Relaxed crystal structures

Eu3Pt7B2 (R-3m), relaxed in PBE:
{"group": "R-3m", "cell": {"a": 5.578, "c": 23.116}, "sites": [["Eu", "3a", 0, 0, 0], ["Eu", "6c", 0, 0, 0.144], ["Pt", "3b", 0, 0, 0.5], ["Pt", "18h", 0.1656, 0.8344, 0.3987], ["B", "6c", 0, 0, 0.3313]]}

LaPt2B (P6222), no spin, relaxed in PBE:
{"group": "P6_222", "cell": {"a": 5.565, "c": 8.025}, "sites": [["La", "3c", 0.5, 0, 0], ["Pt", "6i", 0.1548, 0.3096, 0], ["B", "3d", 0.5, 0, 0.5]]}

V3PtB4 (Pmmm), relaxed in PBE:
{"group": "Pmmm", "cell": {"a": 3.12, "b": 2.979, "c": 8.194}, "sites": [["Pt", "1a", 0, 0, 0], ["V", "2t", 0.5, 0.5, 0.206], ["V", "1d", 0.5, 0, 0.5], ["B", "2q", 0, 0, 0.2813], ["B", "2r", 0, 0.5, 0.3934]]}

Nb3PtB4 (Pmmm), no spin, relaxed in PBE:
{"group": "Pmmm", "cell": {"a": 3.41, "b": 3.131, "c": 8.382}, "sites": [["Pt", "1a", 0, 0, 0], ["Nb", "2t", 0.5, 0.5, 0.1956], ["Nb", "1d", 0.5, 0, 0.5], ["B", "2q", 0, 0, 0.2805], ["B", "2r", 0, 0.5, 0.3906]]}

Ti3PtB4 (P-6m2), relaxed in PBE:
{"group": "P-6m2", "cell": {"a": 3.009, "c": 10.735}, "sites": [["Pt", "1c", "1/3", "2/3", 0], ["Ti", "2g", 0, 0, 0.201], ["Ti", "1b", 0, 0, 0.5], ["B", "2h", "1/3", "2/3", 0.3489], ["B", "2i", "2/3", "1/3", 0.3474]]}
